Relaxed surfaces of Ti4In2C (Pnnm)

Miller indices refer to the conventional cell with roughly a = 5.4 Å, b = 14.1 Å, c = 3.1 Å. A slab's termination, or an adsorbate's site, needn't be the most stable one. Unless it was free, the lattice is the bulk crystal's, which may come from another functional.

A (010) slab (4 C, 8 In and 16 Ti atoms), relaxed in r2SCAN:
28
Lattice="3.1039 0 0 0 10.8211 0 0 0 28.8836" pbc="T T F"
In 1.552 3.597 7.583
In 1.552 9.007 7.583
Ti 1.552 0.925 9.669
Ti 1.552 6.335 9.669
Ti 0 3.72 9.905
Ti 0 9.131 9.905
C 0 0.189 10.854
C 0 5.599 10.854
Ti 0 1.987 11.968
Ti 1.552 4.829 12.045
Ti 0 7.397 11.968
Ti 1.552 10.239 12.045
In 1.552 1.155 14.43
In 0 3.861 14.449
In 1.552 6.566 14.43
In 0 9.272 14.449
Ti 0 2.129 16.836
Ti 0 7.539 16.836
Ti 1.552 4.7 16.91
Ti 1.552 10.11 16.91
C 1.552 2.901 18.027
C 1.552 8.312 18.027
Ti 1.552 1.021 18.975
Ti 1.552 6.432 18.975
Ti 0 3.636 19.212
Ti 0 9.046 19.212
In 0 0.895 21.298
In 0 6.305 21.298

A (010) slab with H added as an adsorbate (8 C, 1 H, 16 In and 32 Ti atoms, net moment 0.1 μB), relaxed in r2SCAN with the first 44 atoms held:
57
Lattice="6.2078 0 0 0 10.8211 0 0 0 28.8836" pbc="T T F"
In 1.552 3.597 6.333
In 4.656 3.597 6.333
In 1.552 9.007 6.333
In 4.656 9.007 6.333
Ti 1.552 0.925 8.419
Ti 4.656 0.925 8.419
Ti 1.552 6.335 8.419
Ti 4.656 6.335 8.419
Ti 0 3.72 8.655
Ti 3.104 3.72 8.655
Ti 0 9.131 8.655
Ti 3.104 9.131 8.655
C 0 0.189 9.604
C 3.104 0.189 9.604
C 0 5.599 9.604
C 3.104 5.599 9.604
Ti 0 1.987 10.718
Ti 3.104 1.987 10.718
Ti 0 7.397 10.718
Ti 3.104 7.397 10.718
Ti 1.552 4.829 10.795
Ti 4.656 4.829 10.795
Ti 1.552 10.239 10.795
Ti 4.656 10.239 10.795
In 1.552 1.155 13.18
In 4.656 1.155 13.18
In 0 3.862 13.199
In 3.104 3.862 13.199
In 1.552 6.566 13.18
In 4.656 6.566 13.18
In 0 9.272 13.199
In 3.104 9.272 13.199
Ti 0 2.129 15.586
Ti 3.104 2.129 15.586
Ti 0 7.539 15.586
Ti 3.104 7.539 15.586
Ti 1.552 4.7 15.66
Ti 4.656 4.7 15.66
Ti 1.552 10.11 15.66
Ti 4.656 10.11 15.66
C 1.552 2.901 16.777
C 4.656 2.901 16.777
C 1.552 8.312 16.777
C 4.656 8.312 16.777
Ti 4.656 1.027 17.734
Ti 1.552 1.055 17.735
Ti 1.552 6.469 17.751
Ti 4.656 6.409 17.854
Ti 3.147 3.677 17.954
Ti 6.164 3.677 17.954
Ti 3.106 9.054 17.951
Ti 6.206 9.054 17.951
H 4.656 4.629 18.767
In 3.107 0.869 20.052
In 6.205 0.869 20.052
In 0.053 6.659 20.156
In 3.051 6.659 20.156

A (010) slab (8 C, 16 In and 32 Ti atoms, net moment 0.1 μB), relaxed in r2SCAN with the first 44 atoms held:
56
Lattice="6.2078 0 0 0 10.8211 0 0 0 28.8836" pbc="T T F"
In 1.552 3.597 6.333
In 4.656 3.597 6.333
In 1.552 9.007 6.333
In 4.656 9.007 6.333
Ti 1.552 0.925 8.419
Ti 4.656 0.925 8.419
Ti 1.552 6.335 8.419
Ti 4.656 6.335 8.419
Ti 0 3.72 8.655
Ti 3.104 3.72 8.655
Ti 0 9.131 8.655
Ti 3.104 9.131 8.655
C 0 0.189 9.604
C 3.104 0.189 9.604
C 0 5.599 9.604
C 3.104 5.599 9.604
Ti 0 1.987 10.718
Ti 3.104 1.987 10.718
Ti 0 7.397 10.718
Ti 3.104 7.397 10.718
Ti 1.552 4.829 10.795
Ti 4.656 4.829 10.795
Ti 1.552 10.239 10.795
Ti 4.656 10.239 10.795
In 1.552 1.155 13.18
In 4.656 1.155 13.18
In 0 3.862 13.199
In 3.104 3.862 13.199
In 1.552 6.566 13.18
In 4.656 6.566 13.18
In 0 9.272 13.199
In 3.104 9.272 13.199
Ti 0 2.129 15.586
Ti 3.104 2.129 15.586
Ti 0 7.539 15.586
Ti 3.104 7.539 15.586
Ti 1.552 4.7 15.66
Ti 4.656 4.7 15.66
Ti 1.552 10.11 15.66
Ti 4.656 10.11 15.66
C 1.552 2.901 16.777
C 4.656 2.901 16.777
C 1.552 8.312 16.777
C 4.656 8.312 16.777
Ti 1.552 1.021 17.724
Ti 4.656 1.021 17.724
Ti 1.552 6.432 17.726
Ti 4.656 6.431 17.726
Ti 0 3.635 17.962
Ti 3.104 3.635 17.962
Ti 0 9.041 17.965
Ti 3.103 9.041 17.965
In 0 0.887 20.047
In 3.104 0.887 20.047
In 3.105 6.319 20.05
In 6.207 6.319 20.05
